Relaxed structures from a DFT study of Ni on Si's site in GeSi3 (P-4m2)

They can include metastable forms and reference structures, such as a clean host or a free molecule. Learned potentials proposed many of the starting structures, and made any amorphous part.

A periodic cell (Ge12NiSi35, charge -2), relaxed in r2SCAN:
48
Lattice="-3.8855 -7.7711 -5.4926 3.8855 -7.7711 5.4926 -7.7711 3.8855 5.4926" pbc="T T T"
Si -5.813 -5.831 -2.803
Si -1.938 -9.576 -2.739
Si -1.944 -11.593 -1.426
Si -5.815 -7.744 -1.405
Si -1.914 -7.498 -1.438
Si -1.965 -4.159 -1.424
Si -5.815 -3.907 -1.423
Ge -0.013 -15.504 0.005
Ge -0.033 -11.688 0.004
Ge -3.884 -11.645 -0.005
Ge -7.775 -7.757 -0.003
Ge -3.839 -7.75 -0.015
Ge -0.023 -7.766 0.006
Ge -7.735 -3.853 -0.007
Ge -3.863 -3.881 -0.002
Ge -0.038 -3.88 -0.005
Si -3.886 -9.703 1.397
Si 0.003 -9.736 1.384
Si -7.77 -5.802 1.402
Si -3.905 -5.822 1.42
Si 0.016 -5.823 1.415
Si -3.875 -1.936 1.419
Si 0.012 -1.914 1.395
Si 0.086 -13.585 1.48
Si -7.864 -1.973 1.499
Si -1.934 -9.723 2.735
Si -1.942 -5.825 2.749
Ni -9.723 -1.94 2.652
Si -5.835 -1.939 2.709
Si 1.925 -9.858 2.76
Si -5.82 -9.713 2.754
Si -5.836 -5.829 2.773
Si 1.944 -5.823 2.754
Si -1.929 -1.927 2.751
Si -5.825 -11.663 4.104
Si -5.834 -7.778 4.116
Si -1.951 -7.777 4.082
Si 1.952 -7.83 4.076
Si -5.841 -3.867 4.092
Si -1.95 -3.883 4.092
Si -5.846 -0.009 4.086
Ge -3.872 -7.831 5.514
Ge 0.004 -7.777 5.485
Ge -3.903 -3.897 5.506
Si -3.907 -5.867 6.898
Si -0.012 -5.829 6.894
Si -3.882 -1.939 6.898
Si -1.958 -5.831 8.237

A periodic cell (Ge12NiSi35, charge -2, atomic moments summing to 1.2 μB), relaxed in r2SCAN:
48
Lattice="-3.8855 -7.7711 -5.4926 3.8855 -7.7711 5.4926 -7.7711 3.8855 5.4926" pbc="T T T"
Ge -3.907 -7.73 -5.451
Si -5.87 -5.823 -2.762
Si -1.936 -9.674 -2.735
Si -1.934 -7.606 -1.553
Si -1.946 -4.054 -1.544
Si -1.94 -11.641 -1.407
Si -5.822 -7.763 -1.41
Si -5.839 -3.886 -1.397
Ge -3.83 -7.765 -0.051
Ge -0.052 -7.77 -0.052
Ge -0.023 -11.694 0.043
Ge -7.759 -7.764 0.011
Ge -3.837 -3.894 -0.049
Ge -0.053 -3.889 -0.049
Ge -7.754 -3.837 0.059
Si -3.892 -9.698 1.389
Si -0.007 -9.707 1.384
Si -7.758 -5.822 1.418
Si -3.884 -5.831 1.382
Si 0.001 -5.831 1.372
Si -3.851 -1.955 1.385
Si 0.026 -1.948 1.38
Si 0.029 -13.6 1.54
Si -7.802 -1.942 1.563
Ni -9.721 -1.94 2.626
Si -1.947 -9.716 2.741
Si -1.938 -5.831 2.737
Si 1.929 -5.828 2.745
Si -5.773 -1.94 2.728
Si -1.917 -1.934 2.728
Si 1.915 -9.753 2.764
Si -5.822 -9.712 2.767
Si -5.81 -5.834 2.77
Si -5.828 -11.645 4.138
Si -5.829 -7.778 4.133
Si -1.96 -7.773 4.09
Si 1.94 -7.786 4.089
Si -5.822 -3.874 4.094
Si -1.944 -3.881 4.075
Si -5.825 -0.01 4.101
Ge -0.01 -7.767 5.495
Ge -3.882 -3.894 5.507
Ge -0.008 -3.884 5.494
Ge -3.876 -7.813 5.553
Si -3.905 -5.836 6.918
Si -0.043 -5.825 6.908
Si -3.883 -1.942 6.906
Si -1.966 -5.819 8.274

A periodic cell (Ge12NiSi35), relaxed in r2SCAN:
48
Lattice="-3.8855 -7.7711 -5.4926 3.8855 -7.7711 5.4926 -7.7711 3.8855 5.4926" pbc="T T T"
Ge -3.893 -7.727 -5.441
Si -5.95 -5.813 -2.727
Si -1.931 -7.622 -1.58
Si -1.958 -4.053 -1.577
Si -1.944 -11.652 -1.385
Si -5.836 -7.772 -1.419
Si -5.864 -3.858 -1.38
Ge -3.841 -7.741 -0.084
Ge -3.848 -3.916 -0.077
Ge -0.011 -11.678 0.046
Ge -7.749 -7.783 0.019
Ge -7.774 -3.84 0.087
Si -3.885 -9.686 1.372
Si -0.031 -9.693 1.378
Si -7.737 -5.838 1.42
Si -3.885 -5.835 1.381
Si -0.016 -5.84 1.385
Si -3.814 -1.963 1.36
Si 0.014 -1.962 1.357
Si -0.055 -13.581 1.61
Si -7.722 -1.945 1.634
Ni -9.719 -1.945 2.551
Si -1.961 -9.7 2.738
Si 1.91 -9.729 2.726
Si -9.701 -5.812 2.703
Si -1.953 -5.836 2.743
Si 1.929 -5.827 2.73
Si -1.906 -1.948 2.72
Si -5.808 -9.697 2.762
Si -5.801 -5.843 2.775
Si -5.695 -1.961 2.753
Si -5.823 -11.621 4.148
Si -1.971 -7.779 4.109
Si 1.929 -7.766 4.118
Si -5.792 -3.894 4.107
Si -1.942 -3.887 4.073
Si -5.797 -0.011 4.101
Si -5.821 -7.787 4.15
Ge -7.812 -3.864 5.406
Ge -7.814 -0.04 5.401
Ge -0.02 -7.765 5.5
Ge -3.862 -3.89 5.514
Ge -0.014 -3.874 5.489
Ge -3.888 -7.808 5.585
Si -3.895 -5.824 6.931
Si -0.074 -5.814 6.903
Si -3.876 -1.949 6.922
Si -1.972 -5.811 8.291

A periodic cell (Ge12NiSi35, atomic moments summing to 1.1 μB), relaxed in r2SCAN:
48
Lattice="-3.8855 -7.7711 -5.4926 3.8855 -7.7711 5.4926 -7.7711 3.8855 5.4926" pbc="T T T"
Si -5.806 -5.825 -2.758
Si -1.938 -11.64 -1.396
Si -5.824 -7.761 -1.407
Si -1.944 -7.66 -1.439
Si -1.953 -4.002 -1.44
Si -5.833 -3.881 -1.397
Ge -3.884 -11.651 -0.006
Ge 0.003 -11.667 0.007
Ge -7.771 -7.764 -0.008
Ge -3.87 -7.761 -0.016
Ge -0.019 -7.764 -0.017
Ge -11.644 -3.872 0.008
Ge -7.774 -3.866 0.01
Ge -3.873 -3.895 -0.014
Si -3.884 -9.712 1.397
Si -0.005 -9.72 1.397
Si -7.77 -5.819 1.402
Si -3.889 -5.829 1.41
Si 0.001 -5.829 1.408
Si -3.891 -1.943 1.403
Si -0.009 -1.935 1.397
Si 0.096 -13.59 1.484
Si -7.866 -1.938 1.476
Si -5.826 -9.71 2.742
Si -1.943 -9.713 2.743
Si -9.716 -5.782 2.728
Ni -9.711 -1.945 2.74
Si -5.849 -1.947 2.731
Si -1.947 -1.94 2.746
Si -5.83 -5.825 2.752
Si -1.944 -5.827 2.752
Si -5.824 -11.654 4.092
Si -5.83 -7.773 4.094
Si -1.951 -7.777 4.093
Si 1.948 -7.787 4.106
Si -5.835 -3.88 4.09
Si -1.948 -3.885 4.092
Si -5.828 -0.003 4.083
Ge -3.893 -7.786 5.504
Ge -0.003 -7.776 5.49
Ge -3.895 -3.886 5.495
Ge -7.786 -0.009 5.465
Si -3.883 -5.837 6.897
Si 0.01 -5.826 6.893
Si -3.885 -1.939 6.892
Si -5.83 -5.877 8.226
Si -1.934 -5.83 8.237
Si -5.827 -1.942 8.231

A periodic cell (Ge12NiSi35, charge -4), relaxed in r2SCAN:
48
Lattice="-3.8855 -7.7711 -5.4926 3.8855 -7.7711 5.4926 -7.7711 3.8855 5.4926" pbc="T T T"
Si -5.748 -5.837 -2.818
Si -1.94 -9.669 -2.653
Si -1.906 -7.608 -1.52
Si -1.907 -4.051 -1.525
Si -1.924 -11.653 -1.412
Si -5.787 -7.74 -1.401
Si -5.79 -3.926 -1.412
Ge -0.022 -15.489 0.03
Ge -3.871 -11.675 0.018
Ge -0.008 -11.74 0.04
Ge -3.792 -7.798 -0.025
Ge -0.05 -7.809 -0.004
Ge -7.755 -7.741 0.002
Ge -3.796 -3.862 -0.033
Ge -7.713 -3.825 0.044
Ge -0.056 -3.825 0
Si 0.037 -5.814 1.346
Si 0.011 -9.754 1.411
Si -3.893 -9.72 1.421
Si -7.786 -5.802 1.435
Si -3.869 -5.826 1.371
Si -3.878 -1.946 1.435
Si 0.041 -1.905 1.435
Si 0.204 -13.625 1.52
Si -7.902 -1.944 1.548
Si -1.901 -5.82 2.716
Ni -9.685 -1.947 2.745
Si -5.845 -1.923 2.718
Si 1.904 -9.761 2.824
Si -5.819 -9.724 2.79
Si -1.932 -9.737 2.757
Si -5.803 -5.829 2.756
Si -1.921 -1.917 2.759
Si -5.816 -11.675 4.14
Si -5.811 -7.762 4.128
Si -1.935 -7.76 4.066
Si 1.949 -7.782 4.062
Si -5.846 -3.865 4.087
Si -1.932 -3.883 4.083
Si -5.85 -0.001 4.105
Ge -3.839 -7.832 5.542
Ge 0.011 -7.777 5.499
Ge -3.889 -3.902 5.507
Si -3.934 -5.854 6.928
Si -0.004 -5.848 6.933
Si -3.859 -1.934 6.896
Si -5.819 -1.939 8.228
Si -1.962 -5.825 8.257

A periodic cell (Ge12NiSi35, charge -3, atomic moments summing to 0.6 μB), relaxed in r2SCAN:
48
Lattice="-3.8855 -7.7711 -5.4926 3.8855 -7.7711 5.4926 -7.7711 3.8855 5.4926" pbc="T T T"
Si -5.797 -5.837 -2.796
Si -1.941 -9.637 -2.704
Si -1.93 -7.574 -1.479
Si -1.941 -4.115 -1.493
Si -1.943 -11.629 -1.421
Si -5.81 -7.755 -1.403
Si -5.816 -3.914 -1.408
Ge -0.023 -15.506 0.028
Ge -0.032 -11.709 0.023
Ge -7.772 -7.757 0
Ge -3.831 -7.784 -0.016
Ge -0.049 -7.791 -0.004
Ge -3.833 -3.884 -0.022
Ge -0.054 -3.871 -0.011
Ge -7.74 -3.84 0.026
Si -3.897 -9.717 1.409
Si 0.008 -9.74 1.395
Si -7.777 -5.81 1.413
Si -3.894 -5.831 1.394
Si 0.015 -5.829 1.384
Si -3.881 -1.951 1.416
Si 0.023 -1.93 1.405
Si 0.12 -13.602 1.497
Si -7.889 -1.946 1.516
Si -1.937 -9.733 2.745
Si -1.933 -5.83 2.737
Ni -9.719 -1.966 2.684
Si -5.845 -1.937 2.708
Si -1.93 -1.931 2.747
Si 1.922 -9.812 2.785
Si -5.829 -9.727 2.77
Si -5.825 -5.832 2.766
Si 1.934 -5.833 2.753
Si -5.831 -11.672 4.124
Si -5.834 -7.776 4.118
Si -1.95 -7.774 4.078
Si 1.952 -7.817 4.073
Si -5.851 -3.869 4.091
Si -1.947 -3.887 4.087
Si -5.851 -0.014 4.093
Ge -3.867 -7.826 5.521
Ge 0.002 -7.783 5.489
Ge -3.902 -3.898 5.504
Ge -0.002 -3.896 5.5
Si -3.912 -5.857 6.905
Si -0.011 -5.844 6.908
Si -3.885 -1.941 6.899
Si -1.959 -5.833 8.25

A periodic cell (Ge12NiSi35, charge -1, atomic moments summing to 1.7 μB), relaxed in r2SCAN:
48
Lattice="-3.8855 -7.7711 -5.4926 3.8855 -7.7711 5.4926 -7.7711 3.8855 5.4926" pbc="T T T"
Ge -3.882 -7.746 -5.467
Si -5.79 -5.823 -2.758
Si -1.945 -9.707 -2.745
Ni -1.936 -5.824 -2.703
Si -1.947 -7.707 -1.486
Si -1.946 -3.949 -1.479
Si -1.932 -11.657 -1.399
Si -5.821 -7.763 -1.41
Si -5.834 -3.883 -1.394
Ge 0.006 -11.682 0.027
Ge -3.858 -7.774 -0.024
Ge -0.035 -7.775 -0.028
Ge -7.777 -3.857 0.026
Ge -3.861 -3.882 -0.023
Ge -0.03 -3.881 -0.026
Si -3.886 -9.713 1.396
Si 0.002 -9.715 1.398
Si -7.774 -5.825 1.398
Si -3.883 -5.828 1.384
Si -0.003 -5.829 1.386
Si -3.898 -1.946 1.403
Si 0 -1.941 1.395
Si 0.132 -13.602 1.497
Si -7.893 -1.938 1.486
Si -5.828 -9.713 2.749
Si -1.943 -9.715 2.747
Si -5.825 -5.827 2.743
Si -1.943 -5.829 2.744
Si 1.938 -5.829 2.74
Si -5.862 -1.94 2.729
Si -1.944 -1.937 2.743
Si 1.941 -9.719 2.752
Si -5.83 -11.656 4.099
Si -5.831 -7.768 4.094
Si -1.954 -7.773 4.094
Si 1.947 -7.772 4.1
Si -5.838 -3.878 4.082
Si -1.942 -3.884 4.083
Si -5.836 -0.004 4.086
Ge -3.894 -7.793 5.517
Ge -0.005 -7.772 5.497
Ge -3.891 -3.887 5.488
Ge 0.004 -3.89 5.494
Ge -3.884 0.006 5.484
Si -3.887 -5.83 6.895
Si 0.012 -5.831 6.902
Si -3.885 -1.941 6.888
Si -1.938 -5.827 8.244

A periodic cell (Ge12NiSi35, charge -2), relaxed in r2SCAN:
48
Lattice="-3.8855 -7.7711 -5.4926 3.8855 -7.7711 5.4926 -7.7711 3.8855 5.4926" pbc="T T T"
Si -5.756 -5.806 -2.826
Si -2.005 -5.828 -2.814
Si -1.937 -9.687 -2.726
Si -1.93 -11.662 -1.418
Si -5.842 -7.712 -1.427
Si -1.91 -7.727 -1.42
Si -5.862 -3.924 -1.406
Si -1.931 -3.925 -1.413
Ge -0.026 -11.913 0.025
Ge -7.759 -7.767 0.006
Ge -3.877 -7.76 -0.036
Ge -0.001 -7.833 0.017
Ge -7.775 -3.858 0.021
Ge -3.89 -3.879 -0.019
Ge -0.011 -3.826 0.01
Si -0.003 -9.848 1.4
Si -3.874 -9.709 1.364
Si -7.777 -5.819 1.408
Si -3.891 -5.829 1.393
Si 0.001 -5.832 1.389
Si -3.867 -1.939 1.398
Si 0.023 -1.806 1.395
Ni 0.009 -13.617 1.529
Si -7.782 -1.933 1.458
Si -5.804 -9.719 2.718
Si -1.945 -9.743 2.745
Si -1.943 -5.832 2.742
Si 1.927 -5.833 2.729
Si -5.811 -1.939 2.745
Si -1.921 -1.902 2.743
Si 1.933 -9.745 2.754
Si -5.827 -5.838 2.751
Si -5.831 -11.655 4.077
Si -5.86 -7.796 4.092
Si -1.938 -7.786 4.086
Si 1.966 -7.775 4.079
Si -5.826 -3.893 4.09
Si -1.924 -3.872 4.072
Si -5.829 0.009 4.094
Ge -7.749 -11.41 5.488
Ge -3.894 -7.795 5.493
Ge 0.015 -7.759 5.492
Ge -3.875 -3.89 5.487
Ge 0.012 -3.907 5.489
Si -3.899 -5.843 6.891
Si 0.008 -5.833 6.932
Si -3.886 -1.948 6.891
Si -1.953 -5.834 8.221

A periodic cell (Ge12NiSi35, charge -2, atomic moments summing to 1.2 μB), relaxed in r2SCAN:
48
Lattice="-3.8855 -7.7711 -5.4926 3.8855 -7.7711 5.4926 -7.7711 3.8855 5.4926" pbc="T T T"
Si -5.82 -5.833 -2.883
Si -5.839 -7.734 -1.467
Si -1.919 -7.732 -1.451
Si -5.847 -3.93 -1.466
Si -1.897 -11.656 -1.367
Si -1.922 -3.923 -1.446
Ge -3.883 -7.764 -0.05
Ge -3.886 -3.897 -0.052
Ge -7.75 -7.771 -0.003
Ge -0.006 -7.786 0.001
Ge -7.755 -3.879 -0.008
Ge 0.001 -15.38 0.119
Ge -0.004 -11.816 0.127
Si -0.005 -9.754 1.388
Si -3.9 -9.708 1.371
Si -7.761 -5.825 1.402
Si -3.89 -5.831 1.376
Si 0.015 -5.828 1.399
Si -3.858 -1.952 1.365
Si -7.725 -1.944 1.417
Si 0.033 -1.903 1.383
Ni 0.009 -13.603 1.571
Si -9.714 -1.937 2.632
Si -1.955 -9.72 2.727
Si -1.943 -5.831 2.731
Si -5.781 -1.944 2.733
Si -1.92 -1.937 2.72
Si -5.826 -9.712 2.758
Si 1.917 -9.712 2.764
Si -9.7 -5.83 2.759
Si -5.817 -5.84 2.757
Si 1.943 -5.826 2.769
Si -5.865 -11.648 4.126
Si -5.87 -7.778 4.125
Si -1.953 -7.777 4.075
Si 1.985 -7.769 4.122
Si -5.821 -3.884 4.088
Si -1.944 -3.88 4.07
Si -5.818 -0.003 4.086
Ge -3.89 -7.776 5.498
Ge -0.002 -7.759 5.479
Ge -3.881 -3.889 5.503
Ge -0.004 -3.899 5.482
Ge -7.769 0.016 5.49
Si -3.912 -5.835 6.91
Si -0.054 -5.83 6.91
Si -3.889 -1.94 6.902
Si -1.978 -5.817 8.253

A periodic cell (Ge12NiSi35), relaxed in r2SCAN:
48
Lattice="-3.8855 -7.7711 -5.4926 3.8855 -7.7711 5.4926 -7.7711 3.8855 5.4926" pbc="T T T"
Ge -3.874 -7.596 -5.337
Si -5.891 -5.817 -2.94
Si -5.826 -7.722 -1.483
Si -5.82 -3.914 -1.481
Si -1.932 -7.736 -1.444
Si -1.938 -3.912 -1.447
Si -1.917 -11.666 -1.326
Ge -3.89 -7.738 -0.051
Ge -7.744 -7.746 -0.011
Ge -7.728 -3.894 -0.015
Ge -3.889 -3.899 -0.047
Ge -0.006 -11.782 0.155
Si -3.909 -9.682 1.373
Si -7.749 -5.825 1.416
Si -3.9 -5.826 1.395
Si 0.01 -5.814 1.427
Si -7.655 -1.94 1.396
Si -3.856 -1.943 1.361
Si 0.031 -1.909 1.441
Si -0.012 -9.718 1.459
Ni 0.003 -13.582 1.644
Si -9.647 -1.942 2.577
Si -1.979 -9.692 2.738
Si -1.952 -5.81 2.737
Si -5.756 -1.94 2.747
Si -1.937 -1.931 2.726
Si -5.827 -9.693 2.765
Si 1.929 -9.681 2.804
Si -9.677 -5.83 2.778
Si -5.823 -5.837 2.783
Si 1.955 -5.805 2.768
Si -1.966 -7.75 4.081
Si -5.813 -3.88 4.101
Si -1.963 -3.866 4.08
Si -5.813 0.009 4.091
Si -5.85 -11.606 4.161
Si -5.853 -7.788 4.164
Si 1.965 -7.716 4.177
Ge -3.877 -7.753 5.521
Ge -0.037 -7.742 5.495
Ge -7.773 -3.878 5.48
Ge -3.886 -3.871 5.519
Ge -0.034 -3.867 5.488
Ge -7.764 0.016 5.472
Si -3.925 -5.808 6.931
Si -0.132 -5.796 6.907
Si -3.879 -1.919 6.903
Si -2.019 -5.794 8.292

A periodic cell (Ge12NiSi35, atomic moments summing to 1.2 μB), relaxed in r2SCAN:
48
Lattice="-3.8855 -7.7711 -5.4926 3.8855 -7.7711 5.4926 -7.7711 3.8855 5.4926" pbc="T T T"
Si -5.757 -5.83 -2.795
Si -2.014 -5.832 -2.807
Si -1.934 -11.665 -1.403
Si -5.821 -7.756 -1.413
Si -1.946 -7.762 -1.416
Si -5.822 -3.9 -1.412
Si -1.952 -3.897 -1.414
Ge 0.003 -11.767 0.012
Ge -7.761 -7.767 -0.004
Ge -3.881 -7.767 -0.008
Ge -7.761 -3.882 -0.004
Ge -3.885 -3.881 -0.004
Ni -0.003 -13.601 1.442
Si 0.004 -9.766 1.421
Si -3.876 -9.716 1.386
Si -7.769 -5.826 1.399
Si -3.887 -5.829 1.401
Si -0.002 -5.83 1.406
Si -7.79 -1.943 1.416
Si -3.888 -1.94 1.403
Si 0.002 -1.889 1.417
Si -5.818 -9.715 2.728
Si -1.942 -9.723 2.747
Si -9.705 -5.818 2.749
Si -5.83 -5.829 2.747
Si -1.944 -5.832 2.748
Si -5.833 -1.942 2.745
Si -1.945 -1.932 2.748
Si -5.824 -11.646 4.09
Si -5.831 -7.785 4.09
Si -1.938 -7.777 4.094
Si 1.947 -7.762 4.098
Si -5.825 -3.89 4.088
Si -1.933 -3.885 4.085
Si -5.823 0.005 4.087
Ge -7.761 -11.546 5.501
Ge -3.886 -7.783 5.493
Ge 0.003 -7.766 5.499
Ge -7.776 -3.905 5.477
Ge -3.878 -3.888 5.488
Ge 0.008 -3.894 5.49
Ge -7.775 0.02 5.473
Si -3.881 -5.833 6.889
Si 0.02 -5.824 6.911
Si -3.882 -1.946 6.886
Si -5.816 -5.839 8.242
Si -1.94 -5.829 8.234
Si -5.829 -1.943 8.225

A periodic cell (Ge12NiSi35, charge -4), relaxed in r2SCAN:
48
Lattice="-3.8855 -7.7711 -5.4926 3.8855 -7.7711 5.4926 -7.7711 3.8855 5.4926" pbc="T T T"
Si -5.727 -5.804 -2.857
Si -1.947 -9.688 -2.753
Si -2.082 -5.799 -2.839
Si -5.823 -7.694 -1.479
Si -1.92 -7.699 -1.471
Si -1.879 -11.641 -1.403
Si -5.871 -3.918 -1.439
Si -1.905 -3.926 -1.441
Ge -3.872 -7.778 -0.057
Ge -7.734 -7.792 -0.005
Ge -0.014 -7.846 -0.001
Ge -7.784 -3.866 0.016
Ge -3.878 -3.893 -0.048
Ge 0.006 -3.927 0.018
Ge -0.015 -15.449 0.068
Ge -0.019 -11.922 0.123
Si 0.003 -9.831 1.33
Si 0.045 -1.937 1.325
Si -3.892 -9.716 1.369
Si 0.008 -5.893 1.402
Si -7.769 -5.83 1.396
Si -3.884 -5.839 1.37
Si -3.859 -1.96 1.379
Ni -0.015 -13.716 1.496
Si -7.819 -1.944 1.467
Si -1.931 -9.726 2.72
Si 1.912 -9.735 2.723
Si -5.814 -5.819 2.746
Si -1.946 -5.83 2.739
Si -5.806 -1.923 2.723
Si -1.891 -1.906 2.708
Si -5.823 -9.71 2.756
Si 1.927 -5.846 2.775
Si -5.874 -11.666 4.101
Si -5.897 -7.759 4.111
Si -1.945 -7.781 4.078
Si 1.994 -7.811 4.073
Si -5.829 -3.869 4.078
Si -1.927 -3.857 4.061
Si -5.817 0.008 4.081
Ge -3.905 -7.807 5.49
Ge 0.03 -7.782 5.471
Ge -3.88 -3.9 5.492
Ge 0.025 -3.918 5.48
Si -3.894 -5.856 6.892
Si 0.021 -5.858 6.919
Si -3.902 -1.958 6.907
Si -1.939 -5.815 8.217

A periodic cell (Ge12NiSi35, charge -3, atomic moments summing to 0.7 μB), relaxed in r2SCAN:
48
Lattice="-3.8855 -7.7711 -5.4926 3.8855 -7.7711 5.4926 -7.7711 3.8855 5.4926" pbc="T T T"
Si -5.739 -5.832 -2.843
Si -2.026 -5.815 -2.828
Si -1.943 -9.688 -2.746
Si -1.893 -11.638 -1.411
Si -5.843 -7.725 -1.443
Si -1.913 -7.714 -1.444
Si -5.856 -3.933 -1.443
Si -1.916 -3.922 -1.44
Ge -7.754 -7.771 0.004
Ge -3.876 -7.762 -0.043
Ge -0.006 -7.796 0.009
Ge -7.772 -3.851 -0.001
Ge -3.881 -3.874 -0.048
Ge -0.005 -3.841 0.008
Ge -0.004 -15.325 0.067
Ge -0.005 -11.846 0.061
Si 0 -9.79 1.356
Si -3.888 -9.711 1.366
Si -7.771 -5.809 1.394
Si -3.88 -5.815 1.372
Si 0.018 -5.823 1.386
Si -7.792 -1.93 1.447
Si -3.864 -1.941 1.38
Si 0.027 -1.849 1.358
Ni 0.007 -13.581 1.515
Si -5.815 -9.711 2.742
Si -1.94 -9.734 2.725
Si 1.921 -9.731 2.735
Si -5.813 -5.825 2.735
Si -1.935 -5.834 2.732
Si -5.808 -1.932 2.728
Si -1.913 -1.92 2.726
Si 1.936 -5.827 2.755
Si -5.865 -11.656 4.096
Si -5.87 -7.76 4.09
Si -1.939 -7.788 4.079
Si 1.99 -7.786 4.079
Si -5.826 -3.878 4.079
Si -1.923 -3.877 4.068
Si -5.823 0.008 4.085
Ge -3.899 -7.785 5.486
Ge 0.025 -7.758 5.476
Ge -3.876 -3.885 5.486
Ge 0.026 -3.908 5.48
Si -3.895 -5.838 6.89
Si 0.017 -5.838 6.923
Si -3.889 -1.944 6.897
Si -1.944 -5.822 8.221

A periodic cell (Ge12NiSi35, charge -1, atomic moments summing to 0.6 μB), relaxed in r2SCAN:
48
Lattice="-3.8855 -7.7711 -5.4926 3.8855 -7.7711 5.4926 -7.7711 3.8855 5.4926" pbc="T T T"
Si -5.841 -5.824 -2.869
Si -1.923 -9.694 -2.712
Si -1.926 -11.656 -1.367
Si -5.845 -7.721 -1.439
Si -1.917 -7.724 -1.424
Si -5.843 -3.914 -1.444
Si -1.93 -3.904 -1.423
Ge -7.758 -7.752 0.013
Ge 0.001 -7.79 0.01
Ge -3.884 -7.742 -0.04
Ge -7.749 -3.865 0.008
Ge -3.891 -3.885 -0.033
Ge -0.003 -3.835 0.005
Ge 0.006 -15.318 0.086
Ge -0.007 -11.845 0.081
Si -0.005 -9.78 1.428
Si -3.893 -9.69 1.371
Si -7.765 -5.811 1.418
Si -3.895 -5.82 1.394
Si 0.006 -5.813 1.412
Si -7.71 -1.926 1.43
Si -3.863 -1.939 1.386
Si 0.025 -1.843 1.427
Ni 0.008 -13.578 1.607
Si -9.692 -1.933 2.645
Si -5.815 -9.696 2.746
Si -1.961 -9.714 2.739
Si -1.947 -5.817 2.741
Si -1.931 -1.915 2.742
Si 1.929 -9.703 2.783
Si -5.823 -5.823 2.767
Si 1.938 -5.811 2.758
Si -5.782 -1.928 2.754
Si -5.844 -11.615 4.13
Si -5.852 -7.776 4.123
Si -1.953 -7.764 4.084
Si 1.958 -7.736 4.136
Si -5.819 -3.876 4.101
Si -1.946 -3.868 4.08
Si -5.823 0.021 4.103
Ge -3.885 -7.765 5.507
Ge -0.02 -7.75 5.5
Ge -3.88 -3.873 5.51
Ge -0.016 -3.885 5.496
Si -3.913 -5.818 6.916
Si -0.071 -5.812 6.925
Si -3.886 -1.928 6.908
Si -1.992 -5.801 8.267

A periodic cell (Ge12NiSi35, charge -1, atomic moments summing to 1.8 μB), relaxed in r2SCAN:
48
Lattice="-3.8855 -7.7711 -5.4926 3.8855 -7.7711 5.4926 -7.7711 3.8855 5.4926" pbc="T T T"
Ge -3.884 -7.709 -5.437
Si -5.731 -5.831 -2.807
Si -2.045 -5.824 -2.817
Si -1.915 -11.651 -1.39
Si -5.82 -7.753 -1.428
Si -1.946 -7.75 -1.431
Si -5.822 -3.907 -1.426
Si -1.947 -3.904 -1.43
Ge -3.874 -11.665 0.002
Ge -7.759 -7.77 -0.006
Ge -3.881 -7.776 -0.009
Ge -0.008 -7.771 -0.011
Ge -7.763 -3.879 -0.008
Ge -3.881 -3.881 -0.011
Ge 0.003 -11.72 0.061
Ni -0.004 -13.603 1.4
Si -3.886 -9.716 1.399
Si 0.004 -9.723 1.396
Si -7.769 -5.824 1.394
Si -3.883 -5.828 1.392
Si 0.008 -5.827 1.403
Si -7.804 -1.943 1.416
Si -3.886 -1.941 1.395
Si 0.005 -1.934 1.394
Si -1.938 -9.717 2.746
Si 1.944 -9.716 2.747
Si -9.712 -5.824 2.745
Si -5.824 -5.83 2.746
Si -1.94 -5.832 2.747
Si -5.833 -1.942 2.739
Si -1.938 -1.941 2.744
Si -5.827 -9.715 2.755
Si 1.947 -5.828 2.756
Si -5.844 -11.66 4.102
Si -5.85 -7.769 4.1
Si -1.943 -7.776 4.094
Si 1.967 -7.777 4.102
Si -5.826 -3.884 4.085
Si -1.935 -3.886 4.087
Si -5.825 0 4.083
Ge -3.894 -7.78 5.495
Ge 0.01 -7.764 5.491
Ge -3.881 -3.888 5.497
Ge -7.778 0.003 5.478
Si -3.881 -5.836 6.894
Si 0.034 -5.831 6.91
Si -3.884 -1.942 6.894
Si -1.931 -5.826 8.236
